Relaxed point defects in GeSiO4 (P3121)

Each is one defect in a periodic cell, named by the atoms that it adds and removes. Nearby atoms may have rearranged, and its site needn't be the most stable one. Unless it was free, the lattice is the bulk crystal's, which may come from another functional.

One interstitial Si atom (Ge12O48Si13, charge +2), loosely relaxed in r2SCAN:
73
Lattice="9.9033 0 0 4.9517 8.5765 0 0 0 11.058" pbc="T T T"
Ge 8.847 6.494 0.005
Ge 3.892 6.576 -0.001
O 8.027 2.514 0.47
O 3.071 2.57 0.496
O 10.492 6.476 0.599
O 5.51 6.815 0.615
O 5.486 1.81 1.298
O 12.937 5.895 1.369
O 7.884 6.092 1.415
O 10.41 2.031 1.549
Si 3.953 2.013 1.743
Si 8.718 1.917 1.776
Si 11.391 5.978 1.85
Si 6.369 6.348 1.901
O 8.189 0.514 2.32
O 3.366 0.588 2.261
O 11.045 4.454 2.332
O 5.949 4.934 2.608
O 8.858 2.997 3.028
O 3.756 3.061 2.968
O 6.193 7.52 3.05
O 11.231 7.056 3.057
Si 10.504 3.204 3.168
Ge 2.317 0.192 3.589
Ge 12.113 8.446 3.626
Ge 4.722 4.314 3.703
O 1.372 1.762 3.982
O 6.067 1.126 4.192
O 8.697 6.158 4.208
O 3.684 5.563 4.304
Ge 8.117 4.489 4.65
O 10.486 3.776 4.783
O 5.611 3.579 5.037
O 13.139 8.053 4.99
O 8.031 8.495 5.151
Si 6.101 2.092 5.501
Si 13.644 6.613 5.549
Si 11.17 2.508 5.575
Si 8.715 7.054 5.565
O 7.631 2.274 6.03
O 2.735 2.747 6.14
O 5.253 6.848 6.076
O 10.204 7.212 6.169
O 10.263 1.669 6.58
O 5.226 1.539 6.729
O 12.719 6.01 6.731
O 7.849 6.175 6.661
Ge 8.673 1.767 7.346
Ge 3.685 1.956 7.421
Ge 6.241 6.253 7.395
Ge 11.124 6.303 7.374
O 10.417 4.735 7.77
O 5.683 4.666 7.878
O 8.184 0.226 7.984
O 2.958 0.477 7.985
O 8.714 2.949 8.638
O 3.796 3.05 8.774
O 6.253 7.244 8.835
O 11.196 7.239 8.854
Si 9.635 4.205 9.108
Si 4.774 4.282 9.176
Si 7.196 8.468 9.324
Si 12.176 8.46 9.264
O 6.302 1.173 9.632
O 8.674 5.346 9.736
O 3.85 5.519 9.66
O 1.22 0.985 9.974
O 10.706 3.773 10.265
O 5.754 3.877 10.414
O 8.317 8.042 10.418
O 13.091 8.102 10.557
Ge 6.372 2.336 10.928
Ge 1.431 2.352 11.026

One interstitial Si atom (Ge12O48Si13, charge +4), loosely relaxed in r2SCAN:
73
Lattice="9.9033 0 0 4.9517 8.5765 0 0 0 11.058" pbc="T T T"
Ge 13.521 6.419 0.083
O 3.145 2.52 0.631
O 7.914 1.99 0.744
O 10.204 6.913 0.767
Si 9.013 0.489 0.91
O 10.382 1.302 0.966
O 7.369 6.312 0.974
O 4.833 7.395 1.054
O 12.502 5.774 1.304
O 5.685 2.08 1.599
Si 10.999 6.083 1.889
Si 6.125 6.575 1.913
Si 3.927 2.07 1.973
O 5.448 5.142 2.229
O 10.363 4.679 2.328
O 8.104 0.452 2.405
Si 7.284 2.007 2.447
O 3.558 0.587 2.453
O 8.076 3.24 3.041
O 3.756 3.128 3.161
O 11.122 7.087 3.2
O 6.316 7.479 3.203
Ge 9.362 4.276 3.716
Ge 4.703 4.497 3.693
Ge 2.479 0.123 3.79
Ge 12.176 8.225 3.909
O 6.563 1.395 3.978
O 1.414 1.429 4.222
O 8.635 5.752 4.288
O 3.732 5.759 4.387
O 5.906 3.858 4.803
O 10.357 3.698 5.021
O 8.439 8.183 5.114
O 13.175 8.103 5.293
Si 6.378 2.452 5.424
Si 11.184 2.395 5.52
Si 8.918 6.701 5.586
Si 3.937 6.642 5.748
O 7.829 2.572 6.083
O 2.75 2.833 6.072
O 10.491 6.816 6.051
O 5.478 6.895 6.101
O 5.352 1.725 6.401
O 10.382 1.648 6.729
O 8.123 6.123 6.872
O 13.023 5.989 6.974
Ge 3.821 2.054 7.218
Ge 8.821 1.975 7.42
Ge 11.338 6.138 7.444
Ge 6.489 6.328 7.426
O 3.308 0.48 7.767
O 5.862 4.771 7.932
O 10.679 4.634 8.024
O 8.182 0.461 8.085
O 4.016 3.068 8.659
O 8.778 3.014 8.849
O 6.404 7.43 8.792
O 11.395 7.184 8.901
Si 2.432 0.12 9.076
Si 4.919 4.306 9.138
Si 12.144 8.552 9.23
Si 9.743 4.261 9.304
O 1.536 1.409 9.489
O 6.13 1.088 9.745
O 4.006 5.546 9.734
O 8.781 5.483 9.755
O 8.354 8.332 10.333
O 5.849 3.897 10.45
O 10.68 3.847 10.59
O 13.091 8.208 10.687
Ge 6.372 2.336 10.907
Ge 1.53 2.319 10.974
Ge 8.689 6.743 10.962

One interstitial Si atom (Ge12O48Si13), loosely relaxed in r2SCAN:
73
Lattice="9.9033 0 0 4.9517 8.5765 0 0 0 11.058" pbc="T T T"
Ge 1.341 2.068 0.097
O 8.288 2.286 0.397
O 5.481 6.907 0.476
O 10.712 6.91 0.47
O 2.967 2.179 0.711
O 8.092 6.788 1.177
Si 5.316 3.922 1.44
O 12.9 6.068 1.426
O 10.418 1.493 1.54
O 6.653 4.798 1.632
Si 6.59 6.438 1.571
O 5.257 2.311 1.728
Si 8.831 1.804 1.808
Si 11.33 6.272 1.839
Si 3.685 1.888 2.129
O 10.634 4.853 2.213
O 8.145 0.449 2.37
O 3.498 0.392 2.675
O 8.656 2.928 2.977
O 6.264 7.151 2.998
O 11.147 7.237 3.13
O 3.209 2.897 3.319
Ge 9.651 4.244 3.546
Ge 4.39 4.247 3.59
Ge 7.213 8.405 3.803
Ge 12.139 8.544 3.754
O 8.634 5.5 4.215
O 3.542 5.599 4.323
O 1.243 1.131 4.376
O 6.138 1.224 4.365
O 5.544 3.741 4.897
O 10.62 3.704 4.893
O 13.171 8.056 5.1
O 8.021 7.804 5.225
Si 11.234 2.329 5.476
Si 6.176 2.383 5.505
Si 8.679 6.372 5.584
Si 13.678 6.584 5.58
O 7.71 2.619 6.031
O 2.797 2.742 6.028
O 10.191 6.648 6.099
O 5.316 6.662 6.087
O 10.362 1.816 6.756
O 5.351 1.883 6.817
O 7.836 5.648 6.787
O 12.848 6.023 6.849
Ge 8.72 1.931 7.292
Ge 3.718 2.12 7.383
Ge 6.255 6.05 7.443
Ge 11.227 6.217 7.443
O 2.965 0.588 7.726
O 8.191 0.379 7.892
O 10.757 4.641 8.046
O 5.573 4.674 8.318
O 8.782 3.02 8.737
O 6.43 7.235 8.711
O 11.143 7.43 8.717
O 3.595 3.12 8.84
Si 7.289 8.55 9.075
Si 7.217 0.05 9.175
Si 9.845 4.168 9.284
Si 4.379 4.414 9.412
O 6.392 1.362 9.573
O 3.498 5.767 9.578
O 1.285 0.965 9.8
O 8.915 5.387 9.825
O 8.58 8.243 10.009
Ge 7.105 2.922 10.224
O 10.761 3.623 10.497
O 13.099 8.254 10.459
Ge 9.118 6.817 10.833
O 4.732 4.198 11.008
Ge 13.696 6.735 11.047

One interstitial Si atom (Ge12O48Si13, charge +1, atomic moments summing to 0.8 μB), loosely relaxed in r2SCAN:
73
Lattice="9.9033 0 0 4.9517 8.5765 0 0 0 11.058" pbc="T T T"
Ge 6.286 2.288 0.015
O 3.017 2.433 0.502
O 7.906 2.576 0.624
O 10.394 6.493 0.678
O 5.481 6.915 0.72
O 7.781 5.714 1.229
O 5.345 1.61 1.336
O 10.343 1.715 1.279
O 12.871 5.929 1.274
Si 3.795 1.807 1.791
Si 8.83 1.975 1.791
Si 6.31 6.056 1.805
Si 11.378 6.069 1.888
O 5.629 4.633 2.232
O 3.169 0.404 2.304
O 8.281 0.594 2.403
O 11.098 4.597 2.539
O 3.653 2.873 3.017
O 9.019 3.101 2.994
O 11.283 7.214 3.022
O 6.535 6.787 3.263
Ge 2.009 0.025 3.627
Si 10.477 3.549 3.564
Ge 4.588 4.208 3.597
Ge 12.164 8.566 3.65
O 1.352 2.12 4.083
O 6.133 1.247 4.22
Ge 7.719 5.021 4.238
O 3.676 5.579 4.186
O 9.083 6.197 4.198
O 5.493 3.667 5.019
O 13.139 8.054 5.014
O 10.453 4.026 5.147
O 8.026 8.452 5.114
Si 6.148 2.252 5.495
Si 13.62 6.576 5.482
Si 8.81 7.091 5.527
Si 11.182 2.637 5.697
O 7.68 2.534 5.982
O 5.212 6.783 6.056
O 2.76 2.778 6.271
O 7.777 6.025 6.34
O 10.149 7.292 6.391
O 10.277 1.698 6.633
O 12.687 5.957 6.645
O 5.343 1.658 6.754
Ge 8.655 1.882 7.299
Ge 6.274 6.169 7.296
Ge 11.165 6.287 7.424
Ge 3.778 1.959 7.454
O 10.545 4.695 7.838
O 8.08 0.351 7.91
O 5.756 4.613 7.906
O 3.226 0.392 7.986
O 8.719 2.983 8.66
O 6.391 7.205 8.695
O 3.838 3.052 8.82
O 11.333 7.203 8.912
Si 9.681 4.2 9.129
Si 4.83 4.272 9.213
Si 7.283 8.445 9.234
Si 12.202 8.527 9.258
O 8.749 5.425 9.622
O 3.967 5.575 9.645
O 1.31 1.043 9.686
O 6.284 1.168 9.718
O 10.668 3.752 10.339
O 5.745 3.843 10.482
O 8.22 8.002 10.488
O 13.21 8.192 10.494
Ge 1.394 2.243 10.955
Ge 3.907 6.64 11.039
Ge 8.795 6.44 11.054

One interstitial Si atom (Ge12O48Si13, charge +3, atomic moments summing to 0.9 μB), loosely relaxed in r2SCAN:
73
Lattice="9.9033 0 0 4.9517 8.5765 0 0 0 11.058" pbc="T T T"
Ge 1.433 2.378 0.009
O 7.96 2.567 0.504
O 5.478 6.955 0.531
O 10.498 6.414 0.603
O 3.015 2.671 0.654
O 5.456 1.803 1.286
O 12.946 5.96 1.41
O 7.863 6.173 1.368
O 10.331 2.099 1.612
Si 3.953 2.016 1.814
Si 8.627 1.957 1.806
Si 6.326 6.397 1.787
Si 11.391 5.964 1.87
O 8.158 0.541 2.35
O 3.337 0.582 2.264
O 5.834 4.945 2.336
O 11.092 4.444 2.413
O 6.143 7.48 3.024
O 3.876 2.985 3.125
O 8.794 3.05 3.105
Si 10.502 3.158 3.145
O 11.174 7.039 3.078
Ge 2.287 0.13 3.567
Ge 4.831 4.36 3.624
Ge 12.1 8.401 3.634
O 1.372 1.734 3.99
O 6.088 1.106 4.213
O 8.571 5.836 4.237
O 3.8 5.512 4.384
O 6.075 3.682 4.783
O 10.401 3.694 4.817
Ge 8.276 4.149 4.771
O 13.15 8.028 4.977
O 8.031 8.305 5.076
Si 6.189 2.143 5.438
Si 8.667 6.866 5.541
Si 11.183 2.446 5.589
Si 13.685 6.616 5.586
O 7.752 2.317 5.976
O 2.746 2.74 6.117
O 5.267 6.937 6.138
O 10.176 7.062 6.077
O 10.303 1.604 6.614
O 5.268 1.777 6.679
O 7.829 6.048 6.688
O 12.733 6.016 6.747
Ge 8.724 1.75 7.383
Ge 3.706 2.016 7.43
Ge 6.241 6.27 7.432
Ge 11.12 6.279 7.356
O 10.454 4.701 7.789
O 8.099 0.242 7.946
O 5.598 4.703 7.876
O 3.021 0.511 7.965
O 8.722 2.947 8.648
O 3.748 3.081 8.809
O 11.109 7.281 8.797
O 6.323 7.28 8.851
Si 9.641 4.211 9.123
Si 4.717 4.332 9.196
Si 12.089 8.493 9.242
Si 7.27 8.506 9.322
O 6.252 1.235 9.596
O 8.675 5.365 9.713
O 3.785 5.562 9.675
O 1.295 1.018 10.002
O 10.667 3.781 10.32
O 5.712 3.925 10.421
O 8.411 8.086 10.395
O 12.992 8.142 10.543
Ge 6.316 2.374 10.918
Ge 8.87 6.514 11.036
Ge 3.842 6.642 11.055
